Relaxed surfaces of Er2Ir3Sn5 (Cmc21)

Miller indices refer to the conventional cell with roughly a = 4.4 Å, b = 26.6 Å, c = 7.3 Å. A slab's termination, or an adsorbate's site, needn't be the most stable one. Unless it was free, the lattice is the bulk crystal's, which may come from another functional.

A (010) slab (8 Er, 12 Ir and 20 Sn atoms), relaxed in r2SCAN with the first 14 atoms held:
40
Lattice="7.2442 0 0 0 8.7444 0 0 0 28.4532" pbc="T T F"
Er 3.613 2.186 12.775
Er 3.613 6.558 12.775
Ir 1.598 0 13.449
Sn 6.072 0 13.373
Ir 1.598 4.372 13.449
Sn 6.072 4.372 13.373
Sn 0.896 2.186 14.704
Sn 0.896 6.558 14.704
Ir 5.451 2.186 14.937
Ir 5.451 6.558 14.937
Sn 3.655 0 15.294
Sn 3.655 4.372 15.294
Er 7 0 16.633
Er 7 4.372 16.633
Er 2.875 0.002 8.03
Sn 0.182 4.372 9.003
Sn 7.218 0.001 9.052
Ir 1.66 2.117 9.381
Sn 4.436 2.286 9.407
Sn 4.434 6.459 9.406
Ir 1.66 6.628 9.379
Ir 5.27 4.374 10.772
Ir 5.181 8.742 10.76
Sn 2.492 4.373 10.868
Sn 2.447 0 10.974
Er 7.216 2.188 11.5
Er 7.219 6.557 11.498
Sn 4.972 2.186 17.528
Sn 1.745 2.185 17.558
Sn 1.852 6.559 17.64
Sn 4.876 6.558 17.582
Ir 3.347 0.049 18.001
Ir 3.346 4.323 18.001
Ir 6.975 6.557 19.242
Ir 6.961 2.184 19.282
Sn 1.247 4.427 19.908
Sn 5.411 4.469 19.921
Sn 5.413 8.646 19.918
Sn 1.25 8.685 19.913
Er 3.389 2.184 20.165

A (010) slab (4 Er, 6 Ir and 10 Sn atoms), relaxed in r2SCAN with the first 7 atoms held:
20
Lattice="4.3722 0 0 0 7.2442 0 0 0 27.1138" pbc="T T F"
Er 2.186 3.613 11.436
Sn 0 6.072 12.034
Ir 0 1.598 12.109
Sn 2.186 0.896 13.364
Ir 2.186 5.451 13.598
Sn 0 3.655 13.954
Er 0 7 15.294
Sn 0 0.158 7.673
Ir 2.186 1.705 8.126
Sn 2.186 4.431 8.187
Ir 0 5.301 9.407
Sn 0 2.529 9.564
Er 2.186 0.044 10.182
Sn 2.186 1.769 16.242
Sn 2.186 4.95 16.201
Ir 0 3.347 16.686
Ir 2.186 6.973 17.983
Sn 0 1.231 18.703
Sn 0 5.475 18.662
Er 2.186 3.372 18.874

A (021) slab (8 Er, 12 Ir and 20 Sn atoms), relaxed in r2SCAN with the first 14 atoms held:
40
Lattice="4.3722 0 0 -2.1861 15.0337 0 0 0 27.916" pbc="T T F"
Ir 2.186 11.715 11.674
Ir 0 3.335 12.148
Sn 2.186 9.171 12.467
Er 2.186 5.568 12.689
Sn 2.186 2.265 13.447
Er 0 10.976 13.849
Sn 2.186 13.216 13.918
Ir 0 14.654 13.928
Sn 0 7.437 13.988
Sn 0 4.427 14.617
Ir 2.186 8.517 15.173
Er 0 1.181 15.369
Ir 2.186 3.665 15.837
Sn 2.186 11.072 16.123
Sn 0 4.105 7.731
Sn 0 1.141 8.408
Ir 2.187 4.985 8.917
Er 2.186 13.13 9.225
Ir 2.187 0.044 9.524
Sn 2.185 7.575 9.634
Sn 0 10.504 10.284
Sn 2.186 2.768 10.354
Sn 0 5.424 10.47
Ir 0 7.979 11.368
Sn 0 13.347 11.526
Er 0 0.55 11.702
Sn 0 13.937 16.584
Sn 0 8.863 16.693
Sn 2.186 6.282 16.77
Sn 2.186 1.836 17.731
Ir 0 11.418 17.657
Ir 0 0.087 18.031
Er 0 4.152 18.075
Ir -0.001 6.94 18.576
Er 2.186 8.846 18.789
Sn 2.186 12.333 18.949
Er 0 14.448 19.674
Sn 2.186 5.888 19.897
Ir 2.186 3.234 19.972
Sn 0 1.783 20.355

A (041) slab (12 Er, 18 Ir and 30 Sn atoms), relaxed in r2SCAN with the first 27 atoms held:
60
Lattice="4.3722 0 0 -2.1861 19.5818 0 0 0 30.503" pbc="T T F"
Ir 0 3.802 12
Sn 0 17.723 12.394
Sn 2.186 2.438 12.456
Ir 0 8.247 12.494
Sn 0 11.01 12.513
Er 2.186 5.745 12.856
Er 0 0.297 13.116
Er 0 14.386 13.772
Ir 2.186 12.099 13.985
Er 2.186 9.285 14.348
Sn 2.186 16.576 14.395
Sn 0 4.083 14.748
Sn 0 7.163 14.954
Sn 2.186 1.124 15.237
Ir 0 17.982 15.166
Sn 0 11.507 15.56
Ir 2.186 5.651 15.693
Sn 2.186 13.932 15.967
Ir 0 2.025 16.563
Sn 2.186 18.823 16.568
Ir 0 9.162 16.873
Sn 2.186 3.501 17.268
Sn 2.186 7.798 17.329
Ir 0 13.607 17.368
Sn 0 16.37 17.387
Er 2.186 11.105 17.73
Er 0 5.657 17.99
Sn 0 6.343 7.689
Ir 2.186 6.757 9.126
Er 0 9.245 9.186
Sn 2.186 11.457 9.284
Er 2.186 4.035 9.743
Sn 0 1.796 9.975
Sn 2.186 18.356 10.072
Ir 0 12.505 10.344
Sn 0 15.206 10.271
Sn 0 6.179 10.715
Ir 2.186 0.319 10.798
Sn 2.186 8.632 11.13
Sn 2.186 13.442 11.668
Ir 2.186 16.212 11.743
Er 2.186 0.155 18.658
Ir 2.186 17.537 18.899
Er 2.186 14.651 19.225
Sn 0 2.373 19.405
Sn 0 9.441 19.551
Sn 0 12.532 19.788
Ir 2.186 3.857 19.902
Sn 2.186 6.503 20.081
Sn 0 16.813 20.303
Ir 2.186 11.036 20.583
Sn 2.186 19.292 21.115
Ir 0 7.46 21.276
Sn 0 4.706 21.428
Ir 0 14.512 21.646
Sn 2.186 8.604 22.263
Ir 0 18.387 22.31
Er 0 10.788 22.385
Sn 2.186 13.188 22.37
Er 2.186 16.42 22.461

A (100) slab (20 Er, 30 Ir and 50 Sn atoms), relaxed in r2SCAN:
100
Lattice="7.2442 0 0 0 26.3464 0 0 0 24.0244" pbc="T T F"
Sn 0.648 2.464 7.34
Sn 4.94 5.655 7.251
Sn 1.318 20.691 7.251
Sn 4.27 23.883 7.34
Sn 1.767 5.562 7.449
Sn 2.757 11.789 7.382
Sn 6.379 14.557 7.382
Sn 5.389 20.784 7.449
Sn 0 9.957 7.689
Sn 3.622 16.389 7.689
Ir 7.017 7.313 7.785
Er 3.163 8.589 7.778
Ir 5.497 12.066 7.805
Ir 1.875 14.281 7.805
Er 6.785 17.758 7.778
Ir 3.395 19.033 7.785
Er 3.674 0.85 7.89
Er 0.052 25.496 7.89
Ir 5.364 3.118 8.033
Ir 1.742 23.229 8.033
Ir 1.538 1.294 9.694
Er 0.225 12.587 9.723
Er 3.847 13.759 9.723
Ir 5.16 25.052 9.694
Er 6.937 4.517 9.762
Ir 3.276 5.914 9.804
Sn 5.369 7.624 9.804
Ir 1.944 10.303 9.826
Sn 4.644 10.608 9.782
Sn 1.022 15.738 9.782
Ir 5.566 16.043 9.826
Sn 1.747 18.722 9.804
Ir 6.899 20.432 9.804
Er 3.315 21.83 9.762
Sn 6.062 1.264 9.855
Sn 3.447 3.251 9.932
Sn 1.241 7.703 9.919
Sn 4.863 18.643 9.919
Sn 7.069 23.095 9.932
Sn 2.44 25.083 9.855
Er 3.533 0.677 12.012
Sn 0.813 2.496 12.012
Ir 5.348 2.801 12.012
Sn 4.851 5.42 12.012
Sn 1.76 5.461 12.012
Ir 6.906 7.272 12.012
Er 3.441 8.759 12.012
Sn 0.122 10.044 12.012
Ir 5.301 11.821 12.012
Sn 2.567 11.981 12.012
Sn 6.189 14.365 12.012
Ir 1.679 14.525 12.012
Sn 3.745 16.302 12.012
Er 7.063 17.588 12.012
Ir 3.284 19.074 12.012
Sn 1.228 20.927 12.012
Sn 5.382 20.885 12.012
Ir 1.726 23.545 12.012
Sn 4.435 23.85 12.012
Er 7.155 25.669 12.012
Sn 3.447 3.251 14.092
Sn 1.241 7.703 14.105
Sn 4.863 18.643 14.105
Sn 7.069 23.095 14.092
Sn 6.062 1.264 14.169
Ir 3.276 5.914 14.22
Sn 5.369 7.624 14.22
Ir 1.944 10.303 14.198
Sn 4.644 10.608 14.243
Sn 1.022 15.738 14.243
Ir 5.566 16.043 14.198
Sn 1.747 18.722 14.22
Ir 6.899 20.432 14.22
Sn 2.44 25.083 14.169
Ir 1.538 1.294 14.33
Er 6.937 4.517 14.263
Er 0.225 12.587 14.301
Er 3.847 13.759 14.301
Er 3.315 21.83 14.263
Ir 5.16 25.052 14.33
Ir 5.364 3.118 15.992
Ir 1.742 23.229 15.992
Er 3.674 0.85 16.135
Er 0.052 25.496 16.135
Ir 7.017 7.313 16.239
Er 3.163 8.589 16.247
Ir 5.497 12.066 16.219
Ir 1.875 14.281 16.219
Er 6.785 17.758 16.247
Ir 3.395 19.033 16.239
Sn 0 9.957 16.336
Sn 3.622 16.389 16.336
Sn 1.767 5.562 16.575
Sn 2.757 11.789 16.642
Sn 6.379 14.557 16.642
Sn 5.389 20.784 16.575
Sn 0.648 2.464 16.684
Sn 4.27 23.883 16.684
Sn 4.94 5.655 16.773
Sn 1.318 20.691 16.773
